Relaxed crystal structures

Cd2NF (I41/amd), relaxed in HSE06+D3:
{"group": "I4_1/amd", "origin": 1, "cell": {"a": 4.586, "c": 10.751}, "sites": [["N", "4a", 0, 0, 0], ["F", "4b", 0, 0, 0.5], ["Cd", "8e", 0, 0, 0.2168]]}

Cd2NF (I-42d), relaxed in HSE06+D3:
{"group": "I-42d", "cell": {"a": 5.051, "c": 10.94}, "sites": [["N", "4a", 0, 0, 0], ["F", "4b", 0, 0, 0.5], ["Cd", "8d", 0.1984, 0.25, 0.125]]}

Cd(OH)F (P-3m1), relaxed in HSE06+D3:
{"group": "P-3m1", "cell": {"a": 3.507, "c": 8.678}, "sites": [["Cd", "2c", 0, 0, 0.2615], ["O", "2d", "1/3", "2/3", 0.1372], ["H", "2d", "1/3", "2/3", 0.0266], ["F", "2d", "1/3", "2/3", 0.6246]]}

Cd7(SH)S6Cl (P21/m), relaxed in HSE06+D3:
{"group": "P2_1/m", "cell": {"a": 4.114, "b": 4.114, "c": 44.912, "beta": 89.46}, "sites": [["H", "2e", 0.5886, 0.25, 0.0196], ["S", "2e", 0.2738, 0.25, 0.0279], ["Cd", "2e", 0.2968, 0.75, 0.0606], ["S", "2e", 0.7927, 0.75, 0.0929], ["Cd", "2e", 0.7887, 0.25, 0.1253], ["S", "2e", 0.2855, 0.25, 0.1575], ["Cd", "2e", 0.2824, 0.75, 0.1898], ["S", "2e", 0.7791, 0.75, 0.222], ["Cd", "2e", 0.7757, 0.25, 0.2543], ["S", "2e", 0.2724, 0.25, 0.2865], ["Cd", "2e", 0.269, 0.75, 0.3188], ["S", "2e", 0.7657, 0.75, 0.351], ["Cd", "2e", 0.7622, 0.25, 0.3833], ["S", "2e", 0.2589, 0.25, 0.4156], ["Cd", "2e", 0.2555, 0.75, 0.4476], ["Cl", "2e", 0.7523, 0.75, 0.4784]]}

Ca5Cd4O8(OH)F (P-3m1), relaxed in HSE06+D3:
{"group": "P-3m1", "cell": {"a": 3.378, "c": 50.878}, "sites": [["H", "2d", "1/3", "2/3", 0.005], ["O", "2d", "1/3", "2/3", 0.0238], ["Ca", "2c", 0, 0, 0.0475], ["O", "2d", "2/3", "1/3", 0.0735], ["Cd", "2d", "1/3", "2/3", 0.0997], ["O", "2c", 0, 0, 0.1258], ["Ca", "2d", "2/3", "1/3", 0.1516], ["O", "2d", "1/3", "2/3", 0.1774], ["Cd", "2c", 0, 0, 0.2035], ["O", "2d", "2/3", "1/3", 0.2296], ["Ca", "2d", "1/3", "2/3", 0.2553], ["O", "2c", 0, 0, 0.2811], ["Cd", "2d", "2/3", "1/3", 0.3072], ["O", "2d", "1/3", "2/3", 0.3333], ["Ca", "2c", 0, 0, 0.3591], ["O", "2d", "2/3", "1/3", 0.3849], ["Cd", "2d", "1/3", "2/3", 0.411], ["O", "2c", 0, 0, 0.4372], ["Ca", "2d", "2/3", "1/3", 0.4631], ["F", "2d", "1/3", "2/3", 0.4827]]}

Ca4Cd5O8(OH)F (P-3m1), relaxed in HSE06+D3:
{"group": "P-3m1", "cell": {"a": 3.369, "c": 50.933}, "sites": [["H", "2d", "1/3", "2/3", 0.005], ["O", "2d", "1/3", "2/3", 0.0238], ["Ca", "2c", 0, 0, 0.0475], ["O", "2d", "2/3", "1/3", 0.0735], ["Cd", "2d", "1/3", "2/3", 0.0998], ["O", "2c", 0, 0, 0.1259], ["Ca", "2d", "2/3", "1/3", 0.1517], ["O", "2d", "1/3", "2/3", 0.1775], ["Cd", "2c", 0, 0, 0.2036], ["O", "2d", "2/3", "1/3", 0.2294], ["Cd", "2d", "1/3", "2/3", 0.2552], ["O", "2c", 0, 0, 0.281], ["Cd", "2d", "2/3", "1/3", 0.3068], ["O", "2d", "1/3", "2/3", 0.3329], ["Ca", "2c", 0, 0, 0.3587], ["O", "2d", "2/3", "1/3", 0.3845], ["Cd", "2d", "1/3", "2/3", 0.4107], ["O", "2c", 0, 0, 0.4369], ["Ca", "2d", "2/3", "1/3", 0.4629], ["F", "2d", "1/3", "2/3", 0.4826]]}

CaHg2Cd2O4(OH)Cl (R-3m), relaxed in HSE06+D3:
{"group": "R-3m", "cell": {"a": 3.541, "c": 105.858}, "sites": [["Ca", "6c", 0, 0, 0.2462], ["Hg", "6c", 0, 0, 0.1164], ["Hg", "6c", 0, 0, 0.3911], ["Cd", "6c", 0, 0, 0.0288], ["Cd", "6c", 0, 0, 0.4787], ["O", "6c", 0, 0, 0.098], ["O", "6c", 0, 0, 0.1348], ["O", "6c", 0, 0, 0.1779], ["O", "6c", 0, 0, 0.3727], ["O", "6c", 0, 0, 0.4095], ["H", "6c", 0, 0, 0.1688], ["Cl", "6c", 0, 0, 0.3193]]}

CaHg3Cd3O6(OH)Cl (P-3m1), relaxed in HSE06+D3:
{"group": "P-3m1", "cell": {"a": 3.521, "c": 47.677}, "sites": [["H", "2d", "1/3", "2/3", 0.0047], ["O", "2d", "1/3", "2/3", 0.0248], ["Cd", "2c", 0, 0, 0.0476], ["O", "2d", "2/3", "1/3", 0.0711], ["Hg", "2d", "2/3", "1/3", 0.112], ["O", "2d", "2/3", "1/3", 0.1529], ["Ca", "2d", "1/3", "2/3", 0.1772], ["O", "2c", 0, 0, 0.2015], ["Hg", "2c", 0, 0, 0.2424], ["O", "2c", 0, 0, 0.2833], ["Cd", "2d", "2/3", "1/3", 0.3067], ["O", "2d", "1/3", "2/3", 0.3301], ["Hg", "2d", "1/3", "2/3", 0.371], ["O", "2d", "1/3", "2/3", 0.4121], ["Cd", "2c", 0, 0, 0.4357], ["Cl", "2d", "2/3", "1/3", 0.4687]]}

Ca2Hg5Cd5O10(OH)2Cl2 (R3m), relaxed in HSE06+D3:
{"group": "R3m", "cell": {"a": 3.529, "c": 124.435}, "sites": [["H", "3a", 0, 0, 0.3351], ["O", "3a", 0, 0, 0.3428], ["Cd", "3a", 0, 0, 0.0182], ["O", "3a", 0, 0, 0.6938], ["Hg", "3a", 0, 0, 0.7095], ["O", "3a", 0, 0, 0.7252], ["Ca", "3a", 0, 0, 0.4011], ["O", "3a", 0, 0, 0.0771], ["Hg", "3a", 0, 0, 0.0927], ["O", "3a", 0, 0, 0.1084], ["Cd", "3a", 0, 0, 0.784], ["O", "3a", 0, 0, 0.4596], ["Hg", "3a", 0, 0, 0.4753], ["O", "3a", 0, 0, 0.491], ["Cd", "3a", 0, 0, 0.1667], ["Cl", "3a", 0, 0, 0.846], ["H", "3a", 0, 0, 0.6648], ["O", "3a", 0, 0, 0.6571], ["Cd", "3a", 0, 0, 0.9817], ["O", "3a", 0, 0, 0.3061], ["Hg", "3a", 0, 0, 0.2904], ["O", "3a", 0, 0, 0.2748], ["Ca", "3a", 0, 0, 0.5988], ["O", "3a", 0, 0, 0.9228], ["Hg", "3a", 0, 0, 0.9072], ["O", "3a", 0, 0, 0.8915], ["Cd", "3a", 0, 0, 0.2158], ["Cl", "3a", 0, 0, 0.5365]]}

Ca2Hg5Cd5O10(OH)2Cl2 (P21/m), relaxed in HSE06+D3:
{"group": "P2_1/m", "cell": {"a": 6.088, "b": 3.531, "c": 41.513, "beta": 89.4}, "sites": [["Cd", "2e", 0.2502, 0.25, -0.0001], ["O", "2e", 0.5823, 0.25, 0.0271], ["O", "2e", 0.0827, 0.75, 0.027], ["Hg", "2e", 0.6692, 0.25, 0.0725], ["Hg", "2e", 0.1704, 0.75, 0.0723], ["O", "2e", 0.7578, 0.25, 0.1176], ["O", "2e", 0.2602, 0.75, 0.1174], ["Ca", "2e", 1.0891, 0.25, 0.1455], ["Ca", "2e", 0.5876, 0.75, 0.1459], ["O", "2e", 0.4193, 0.25, 0.1742], ["O", "2e", 0.921, 0.75, 0.1729], ["Hg", "2e", 0.3982, 0.25, 0.2212], ["Hg", "2e", 0.8949, 0.75, 0.2196], ["O", "2e", 0.3787, 0.25, 0.2683], ["O", "2e", 0.8685, 0.75, 0.2664], ["Cd", "2e", 0.7105, 0.25, 0.2935], ["Cd", "2e", 0.1985, 0.75, 0.2954], ["O", "2e", 0.0337, 0.25, 0.3181], ["H", "2e", 0.028, 0.25, 0.3412], ["Cl", "2e", 0.5371, 0.75, 0.3342], ["O", "2e", 0.5329, 0.25, 0.4029], ["H", "2e", 0.5442, 0.25, 0.3797], ["Cl", "2e", 0.0216, 0.75, 0.3871], ["Cd", "2e", 0.8513, 0.25, 0.4285], ["Cd", "2e", 0.3644, 0.75, 0.4247], ["O", "2e", 0.186, 0.25, 0.4517], ["O", "2e", 0.6908, 0.75, 0.4559], ["Hg", "2e", 0.2477, 0.25, 0.4979]]}

CaHg2Cd2O4(OH)Cl (C2/m), relaxed in HSE06+D3:
{"group": "C2/m", "cell": {"a": 35.605, "b": 3.545, "c": 6.116, "beta": 90.46}, "sites": [["H", "4i", 0.0223, 0, 0.2554], ["O", "4i", 0.0493, 0, 0.2521], ["Cl", "4i", 0.5307, 0, 0.7462], ["Cd", "4i", 0.0779, 0, 0.5777], ["Cd", "4i", 0.5754, 0, 0.0903], ["O", "4i", 0.1068, 0, 0.9125], ["O", "4i", 0.6092, 0, 0.4226], ["Hg", "4i", 0.1619, 0, 0.915], ["Hg", "4i", 0.6639, 0, 0.4171], ["O", "4i", 0.2167, 0, 0.9163], ["O", "4i", 0.7185, 0, 0.4127], ["Ca", "4i", 0.2505, 0, 0.2486]]}

CaHg2Cd2O4(OH)Cl (P63mc), relaxed in HSE06+D3:
{"group": "P6_3mc", "cell": {"a": 3.543, "c": 35.606}, "sites": [["Cl", "2b", "2/3", "1/3", 0], ["Cd", "2a", 0, 0, 0.0456], ["O", "2b", "1/3", "2/3", 0.0751], ["Hg", "2b", "1/3", "2/3", 0.1306], ["O", "2b", "1/3", "2/3", 0.1849], ["Cd", "2b", "2/3", "1/3", 0.2177], ["O", "2a", 0, 0, 0.247], ["Hg", "2a", 0, 0, 0.3024], ["O", "2a", 0, 0, 0.3566], ["Ca", "2b", "1/3", "2/3", 0.391], ["O", "2b", "2/3", "1/3", 0.4205], ["H", "2b", "2/3", "1/3", 0.4474]]}
